Relaxed crystal structures

LiMgAlP2 (I-4), relaxed in r2SCAN:
{"group": "I-4", "cell": {"a": 5.771, "c": 11.441}, "sites": [["Al", "2a", 0, 0, 0], ["Al", "2c", 0, 0.5, 0.25], ["Mg", "2b", 0, 0, 0.5], ["Mg", "2d", 0, 0.5, 0.75], ["Li", "4e", 0, 0, 0.2538], ["P", "8g", 0.2251, 0.2511, 0.126]]}

Li5Mg2AlP4 (I-42m), relaxed in r2SCAN:
{"group": "I-42m", "cell": {"a": 5.917, "c": 11.685}, "sites": [["Al", "2a", 0, 0, 0], ["Li", "2b", 0, 0, 0.5], ["Mg", "4d", 0, 0.5, 0.25], ["Li", "4c", 0, 0.5, 0], ["Li", "4e", 0, 0, 0.2579], ["P", "8i", 0.2348, 0.2348, 0.1213]]}

MgAl3SiP5 (P21), relaxed in r2SCAN:
{"group": "P2_1", "cell": {"a": 7.833, "b": 6.357, "c": 16.748, "beta": 96.75}, "sites": [["Al", "2a", 0.9788, -0.0016, 0.9323], ["Al", "2a", 0.487, -0.0016, 0.9328], ["Al", "2a", 0.0855, 0, 0.3343], ["Al", "2a", 0.5789, 0.0005, 0.3309], ["Al", "2a", 0.1208, 0.502, 0.4658], ["Al", "2a", 0.6119, 0.5018, 0.4681], ["Mg", "2a", 0.2827, 0.9967, 0.1332], ["Mg", "2a", 0.8135, 0.4975, 0.2609], ["Si", "2a", 0.7832, -0.0022, 0.1303], ["Si", "2a", 0.3178, 0.5004, 0.2719], ["P", "2a", 0.0037, 0.3717, 0.9342], ["P", "2a", 0.4632, 0.3719, 0.9335], ["P", "2a", 0.7801, 0.3523, 0.1201], ["P", "2a", 0.2863, 0.3946, 0.1421], ["P", "2a", 0.8155, 0.8967, 0.2612], ["P", "2a", 0.3158, 0.8556, 0.2739], ["P", "2a", 0.0974, 0.3748, 0.3323], ["P", "2a", 0.5673, 0.3749, 0.3338], ["P", "2a", 0.115, 0.8768, 0.4699], ["P", "2a", 0.6194, 0.8766, 0.4645]]}

MgAl2SiP4 (Pmc21), relaxed in r2SCAN:
{"group": "Pmc2_1", "cell": {"a": 7.883, "b": 6.629, "c": 12.689}, "sites": [["Si", "2a", 0, 0.645, 0], ["Mg", "2b", 0.5, 0.6532, 0.0005], ["Al", "4c", 0.2495, 0.1512, 0.0023], ["Mg", "2a", 0, -0.0133, 0.2503], ["Si", "2b", 0.5, -0.0068, 0.2523], ["Al", "4c", 0.2519, 0.4924, 0.2509], ["P", "2a", 0, 0.6284, 0.1779], ["P", "2b", 0.5, 0.6703, 0.1986], ["P", "4c", 0.2704, 0.1554, 0.1902], ["P", "2a", 0, 0.0269, 0.4501], ["P", "2b", 0.5, 0.9935, 0.4301], ["P", "4c", 0.2307, 0.5136, 0.437]]}

MgAl2SiP4 (Cm), relaxed in r2SCAN:
{"group": "Cm", "cell": {"a": 19.618, "b": 7.873, "c": 6.636, "beta": 103.89}, "sites": [["Si", "2a", 0, 0, 0], ["Mg", "2a", 0.4965, 0, -0.02], ["Al", "4b", 0.0009, 0.2485, 0.4917], ["Mg", "2a", 0.1659, 0, 0.7757], ["Si", "2a", 0.6668, 0, 0.7705], ["Al", "4b", 0.166, 0.2531, 0.2703], ["Si", "2a", 0.3321, 0, 0.5244], ["Mg", "2a", 0.8344, 0, 0.537], ["Al", "4b", 0.3329, 0.2494, 0.0331], ["P", "2a", 0.1184, 0, 0.1006], ["P", "2a", 0.6297, 0, 0.0655], ["P", "4b", 0.1258, 0.2703, 0.5787], ["P", "2a", 0.299, 0, 0.8292], ["P", "2a", 0.7853, 0, 0.8535], ["P", "4b", 0.2901, 0.2319, 0.3381], ["P", "2a", 0.4509, 0, 0.5903], ["P", "2a", 0.9668, 0, 0.6498], ["P", "4b", 0.4577, 0.2698, 0.1272]]}

MgAl3SiP5 (P1), relaxed in r2SCAN:
{"group": "P1", "cell": {"a": 7.842, "b": 16.737, "c": 10.556, "alpha": 74.82, "beta": 68.19, "gamma": 83.24}, "sites": [["Si", "1a", 0, 0, 0], ["Mg", "1a", 0.501, 0.0124, -0.0125], ["Al", "1a", 0.1969, 0.2051, -0.0027], ["Al", "1a", 0.7031, 0.2044, -0.0027], ["Si", "1a", 0.9002, 0.4025, -0.0037], ["Mg", "1a", 0.4038, 0.4059, -0.0099], ["Al", "1a", 0.1047, 0.6031, -0.0016], ["Al", "1a", 0.5952, 0.6063, -0.0018], ["Al", "1a", 0.8049, 0.8071, -0.0045], ["Al", "1a", 0.2932, 0.8037, 0], ["Mg", "1a", 0.8105, 0.0948, 0.3288], ["Si", "1a", 0.3125, 0.0924, 0.3287], ["Al", "1a", 0.0169, 0.2932, 0.3278], ["Al", "1a", 0.5071, 0.2937, 0.3279], ["Mg", "1a", 0.7149, 0.4887, 0.328], ["Si", "1a", 0.2101, 0.4947, 0.3307], ["Al", "1a", 0.912, 0.6945, 0.331], ["Al", "1a", 0.4109, 0.6915, 0.3305], ["Al", "1a", 0.6097, 0.8924, 0.329], ["Al", "1a", 0.1115, 0.8951, 0.3306], ["Si", "1a", 0.6229, 0.1897, 0.6595], ["Mg", "1a", 0.1192, 0.1874, 0.6657], ["Al", "1a", 0.82, 0.3872, 0.6616], ["Al", "1a", 0.3239, 0.3868, 0.6617], ["Si", "1a", 0.5216, 0.5908, 0.6609], ["Mg", "1a", 0.021, 0.5817, 0.6694], ["Al", "1a", 0.7161, 0.7847, 0.6655], ["Al", "1a", 0.2268, 0.7873, 0.6625], ["Al", "1a", 0.4158, 0.9884, 0.6623], ["Al", "1a", 0.9267, 0.986, 0.6618], ["P", "1a", 0.8875, 0.9649, 0.2382], ["P", "1a", 0.3797, 0.9746, 0.2525], ["P", "1a", 0.1053, 0.1703, 0.2466], ["P", "1a", 0.5613, 0.1711, 0.2465], ["P", "1a", 0.7933, 0.3597, 0.2325], ["P", "1a", 0.2768, 0.3768, 0.2555], ["P", "1a", 0.0003, 0.5709, 0.2487], ["P", "1a", 0.4665, 0.5688, 0.2484], ["P", "1a", 0.6828, 0.7687, 0.2445], ["P", "1a", 0.1841, 0.7717, 0.2515], ["P", "1a", 0.6856, 0.0665, 0.595], ["P", "1a", 0.1996, 0.0626, 0.5653], ["P", "1a", 0.8763, 0.2655, 0.5756], ["P", "1a", 0.4141, 0.2649, 0.5759], ["P", "1a", 0.5853, 0.4693, 0.5932], ["P", "1a", 0.1018, 0.4576, 0.5672], ["P", "1a", 0.7815, 0.6628, 0.5801], ["P", "1a", 0.3078, 0.6641, 0.5792], ["P", "1a", 0.4983, 0.866, 0.5787], ["P", "1a", 0.9901, 0.8612, 0.5805], ["P", "1a", 0.5096, 0.167, 0.8963], ["P", "1a", 0.0005, 0.1398, 0.93], ["P", "1a", 0.7283, 0.3496, 0.9108], ["P", "1a", 0.1852, 0.3504, 0.911], ["P", "1a", 0.4127, 0.5599, 0.8986], ["P", "1a", 0.8971, 0.543, 0.933], ["P", "1a", 0.6053, 0.7536, 0.9156], ["P", "1a", 0.1032, 0.7484, 0.9134], ["P", "1a", 0.2878, 0.9498, 0.9129], ["P", "1a", 0.8224, 0.9524, 0.9119]]}

MgAl2SiP4 (Cm), relaxed in r2SCAN:
{"group": "Cm", "cell": {"a": 44.67, "b": 7.88, "c": 6.632, "beta": 96.06}, "sites": [["Si", "2a", 0, 0, 0], ["Mg", "2a", 0.4985, 0, -0.0181], ["Al", "4b", 0.0005, 0.2485, 0.4914], ["Mg", "2a", 0.0713, 0, 0.7091], ["Si", "2a", 0.5716, 0, 0.7034], ["Al", "4b", 0.0712, 0.2529, 0.2027], ["Si", "2a", 0.1423, 0, 0.3907], ["Mg", "2a", 0.6426, 0, 0.4001], ["Al", "4b", 0.1431, 0.2496, 0.8979], ["Mg", "2a", 0.2139, 0, 0.7832], ["Si", "2a", 0.7145, 0, 0.7906], ["Al", "4b", 0.2141, 0.2519, 0.2893], ["Si", "2a", 0.2853, 0, 0.2027], ["Mg", "2a", 0.7855, 0, 0.1945], ["Al", "4b", 0.2859, 0.2495, 0.6969], ["Mg", "2a", 0.3567, 0, 0.9111], ["Si", "2a", 0.8573, 0, 0.9051], ["Al", "4b", 0.357, 0.252, 0.4065], ["Si", "2a", 0.4282, 0, 0.5927], ["Mg", "2a", 0.9291, 0, 0.6035], ["Al", "4b", 0.4284, 0.2493, 0.1009], ["P", "2a", 0.0507, 0, 0.053], ["P", "2a", 0.5556, 0, 0.0132], ["P", "4b", 0.0541, 0.2703, 0.5279], ["P", "2a", 0.1283, 0, 0.7091], ["P", "2a", 0.6224, 0, 0.7389], ["P", "4b", 0.1244, 0.2311, 0.2195], ["P", "2a", 0.1932, 0, 0.4103], ["P", "2a", 0.6992, 0, 0.4569], ["P", "4b", 0.1968, 0.2704, 0.9401], ["P", "2a", 0.271, 0, 0.8646], ["P", "2a", 0.7653, 0, 0.8271], ["P", "4b", 0.2673, 0.2306, 0.3484], ["P", "2a", 0.3362, 0, 0.2551], ["P", "2a", 0.8421, 0, 0.2173], ["P", "4b", 0.3395, 0.2705, 0.7306], ["P", "2a", 0.4138, 0, 0.9107], ["P", "2a", 0.9081, 0, 0.9402], ["P", "4b", 0.4101, 0.2314, 0.4236], ["P", "2a", 0.4791, 0, 0.6103], ["P", "2a", 0.9859, 0, 0.663], ["P", "4b", 0.4819, 0.2699, 0.1444]]}

Mg3Al8Si3P14 (Pm), relaxed in PBEsol:
{"group": "Pm", "cell": {"a": 22.285, "b": 7.849, "c": 6.627, "beta": 96.22}, "sites": [["Al", "1a", -0.0061, 0, 0.9957], ["Al", "1b", 0, 0.5, 0.99], ["Al", "2c", -0.0011, 0.2577, 0.4922], ["Mg", "1a", 0.1438, 0, 0.7177], ["Si", "1b", 0.1386, 0.5, 0.7038], ["Al", "2c", 0.141, 0.2465, 0.2055], ["Si", "1a", 0.2833, 0, 0.3961], ["Mg", "1b", 0.2832, 0.5, 0.4126], ["Al", "2c", 0.2847, 0.2504, 0.905], ["Mg", "1a", 0.4258, 0, 0.7888], ["Si", "1b", 0.428, 0.5, 0.7984], ["Al", "2c", 0.4265, 0.2528, 0.2964], ["Si", "1a", 0.5685, 0, 0.2114], ["Mg", "1b", 0.5702, 0.5, 0.2048], ["Al", "2c", 0.5703, 0.2493, 0.7055], ["Mg", "1a", 0.7107, 0, 0.92], ["Si", "1b", 0.7136, 0.5, 0.9154], ["Al", "2c", 0.7129, 0.2505, 0.4162], ["Si", "1a", 0.8569, 0, 0.6028], ["Mg", "1b", 0.8531, 0.5, 0.6067], ["Al", "2c", 0.8551, 0.2457, 0.1059], ["P", "1a", 0.0996, 0, 0.0487], ["P", "1b", 0.1083, 0.5, 0.0211], ["P", "2c", 0.1064, 0.2647, 0.5302], ["P", "1a", 0.2566, 0, 0.7155], ["P", "1b", 0.2406, 0.5, 0.7486], ["P", "2c", 0.2477, 0.233, 0.2265], ["P", "1a", 0.3849, 0, 0.4157], ["P", "1b", 0.3965, 0.5, 0.4655], ["P", "2c", 0.3921, 0.2706, 0.947], ["P", "1a", 0.5401, 0, 0.8731], ["P", "1b", 0.5296, 0.5, 0.8369], ["P", "2c", 0.5329, 0.2313, 0.3573], ["P", "1a", 0.6702, 0, 0.264], ["P", "1b", 0.6835, 0.5, 0.2279], ["P", "2c", 0.6777, 0.2708, 0.7392], ["P", "1a", 0.8245, 0, 0.9132], ["P", "1b", 0.8151, 0.5, 0.9489], ["P", "2c", 0.8193, 0.2284, 0.4286], ["P", "1a", 0.9612, 0, 0.6377], ["P", "1b", 0.9647, 0.5, 0.6479], ["P", "2c", 0.9621, 0.2551, 0.1441]]}

Mg3Al8Si3P14 (P1), relaxed in PBEsol:
{"group": "P1", "cell": {"a": 22.253, "b": 7.852, "c": 6.628, "alpha": 90, "beta": 87.6, "gamma": 84.9}, "sites": [["Al", "1a", 0.997, 0, 0.993], ["Al", "1a", 0.9985, 0.4933, 0.9883], ["Al", "1a", 1.0013, 0.2493, 0.4875], ["Al", "1a", 0.9967, 0.7413, 0.4911], ["Mg", "1a", 0.143, 0.955, 0.6426], ["Si", "1a", 0.1395, 0.4609, 0.6332], ["Al", "1a", 0.1404, 0.2075, 0.1338], ["Al", "1a", 0.1424, 0.7096, 0.1342], ["Si", "1a", 0.2833, 0.9244, 0.2542], ["Mg", "1a", 0.2841, 0.4223, 0.2711], ["Al", "1a", 0.2846, 0.1743, 0.7621], ["Al", "1a", 0.2855, 0.6745, 0.7624], ["Mg", "1a", 0.4265, 0.8892, 0.5741], ["Si", "1a", 0.4284, 0.388, 0.5834], ["Al", "1a", 0.4267, 0.1413, 0.0817], ["Al", "1a", 0.4269, 0.6363, 0.0822], ["Si", "1a", 0.569, 0.8532, 0.9261], ["Mg", "1a", 0.5703, 0.3525, 0.9186], ["Al", "1a", 0.5709, 0.102, 0.4186], ["Al", "1a", 0.5708, 0.6027, 0.4195], ["Mg", "1a", 0.71, 0.8175, 0.5632], ["Si", "1a", 0.7145, 0.3155, 0.5566], ["Al", "1a", 0.714, 0.0671, 0.0566], ["Al", "1a", 0.7127, 0.565, 0.0577], ["Si", "1a", 0.8557, 0.7795, 0.1747], ["Mg", "1a", 0.8545, 0.2819, 0.1793], ["Al", "1a", 0.8573, 0.0249, 0.6752], ["Al", "1a", 0.8547, 0.5368, 0.6773], ["P", "1a", 0.1021, 0.9659, 0.9998], ["P", "1a", 0.1073, 0.4698, 0.9632], ["P", "1a", 0.1083, 0.2334, 0.4786], ["P", "1a", 0.1048, 0.7001, 0.473], ["P", "1a", 0.2563, 0.9309, 0.5867], ["P", "1a", 0.2415, 0.4364, 0.6285], ["P", "1a", 0.2475, 0.1663, 0.1018], ["P", "1a", 0.249, 0.6981, 0.1032], ["P", "1a", 0.385, 0.8995, 0.2223], ["P", "1a", 0.3972, 0.3961, 0.2661], ["P", "1a", 0.3922, 0.1678, 0.7497], ["P", "1a", 0.3929, 0.6271, 0.7496], ["P", "1a", 0.5409, 0.8602, 0.6018], ["P", "1a", 0.53, 0.3624, 0.5711], ["P", "1a", 0.5331, 0.0931, 0.0898], ["P", "1a", 0.5333, 0.6309, 0.0901], ["P", "1a", 0.6707, 0.8272, 0.9283], ["P", "1a", 0.6837, 0.3231, 0.8835], ["P", "1a", 0.6784, 0.0964, 0.3971], ["P", "1a", 0.6782, 0.5537, 0.399], ["P", "1a", 0.8236, 0.7898, 0.5012], ["P", "1a", 0.8162, 0.2901, 0.5409], ["P", "1a", 0.8206, 0.0186, 0.0166], ["P", "1a", 0.819, 0.5604, 0.0182], ["P", "1a", 0.9595, 0.7546, 0.1563], ["P", "1a", 0.9662, 0.257, 0.1612], ["P", "1a", 0.9649, 0.0068, 0.6559], ["P", "1a", 0.9617, 0.5014, 0.6603]]}

Mg5Al14Si5P24 (P1), relaxed in PBEsol:
{"group": "P1", "cell": {"a": 7.836, "b": 6.641, "c": 19.39, "alpha": 80.15, "beta": 84.24, "gamma": 90.01}, "sites": [["Al", "1a", 0, 0, 0], ["Al", "1a", 0.5072, 0.0056, 0.0027], ["Al", "1a", 0.2595, 0.5042, -0.001], ["Al", "1a", 0.7502, 0.5058, 0.0037], ["Mg", "1a", 0.967, 0.241, 0.1694], ["Si", "1a", 0.4634, 0.2651, 0.1657], ["Al", "1a", 0.213, 0.7518, 0.1698], ["Al", "1a", 0.7153, 0.7534, 0.1679], ["Si", "1a", 0.9214, 0.8185, 0.3349], ["Mg", "1a", 0.422, 0.8388, 0.3358], ["Al", "1a", 0.1694, 0.327, 0.3354], ["Al", "1a", 0.6726, 0.3287, 0.3344], ["Mg", "1a", 0.8795, 0.0712, 0.5013], ["Si", "1a", 0.3797, 0.0915, 0.5021], ["Al", "1a", 0.1321, 0.5803, 0.5023], ["Al", "1a", 0.6274, 0.5803, 0.5022], ["Si", "1a", 0.8391, 0.6494, 0.6698], ["Mg", "1a", 0.3398, 0.6728, 0.6651], ["Al", "1a", 0.0865, 0.1598, 0.6703], ["Al", "1a", 0.5914, 0.1596, 0.669], ["Mg", "1a", 0.797, 0.9081, 0.8316], ["Si", "1a", 0.2981, 0.9206, 0.8361], ["Al", "1a", 0.0536, 0.4161, 0.8373], ["Al", "1a", 0.5394, 0.4161, 0.8343], ["P", "1a", 0.9778, 0.9145, 0.1226], ["P", "1a", 0.4715, 0.9535, 0.1302], ["P", "1a", 0.2413, 0.4437, 0.1245], ["P", "1a", 0.7095, 0.4362, 0.1282], ["P", "1a", 0.9296, 0.1614, 0.302], ["P", "1a", 0.4327, 0.2157, 0.2848], ["P", "1a", 0.1658, 0.6829, 0.2944], ["P", "1a", 0.6983, 0.6848, 0.2931], ["P", "1a", 0.8918, 0.7399, 0.4536], ["P", "1a", 0.3882, 0.7824, 0.4686], ["P", "1a", 0.1581, 0.267, 0.4603], ["P", "1a", 0.6217, 0.2677, 0.4596], ["P", "1a", 0.8481, -0.0079, 0.6353], ["P", "1a", 0.3507, 0.0516, 0.6204], ["P", "1a", 0.0804, 0.5142, 0.6271], ["P", "1a", 0.6186, 0.5148, 0.6271], ["P", "1a", 0.8092, 0.5697, 0.7885], ["P", "1a", 0.3051, 0.6199, 0.798], ["P", "1a", 0.0774, 0.1021, 0.7953], ["P", "1a", 0.5373, 0.1019, 0.7935], ["P", "1a", 0.76, 0.8567, 0.9627], ["P", "1a", 0.2669, 0.8655, 0.957], ["P", "1a", 0.0118, 0.3603, 0.9624], ["P", "1a", 0.5183, 0.3593, 0.9588]]}
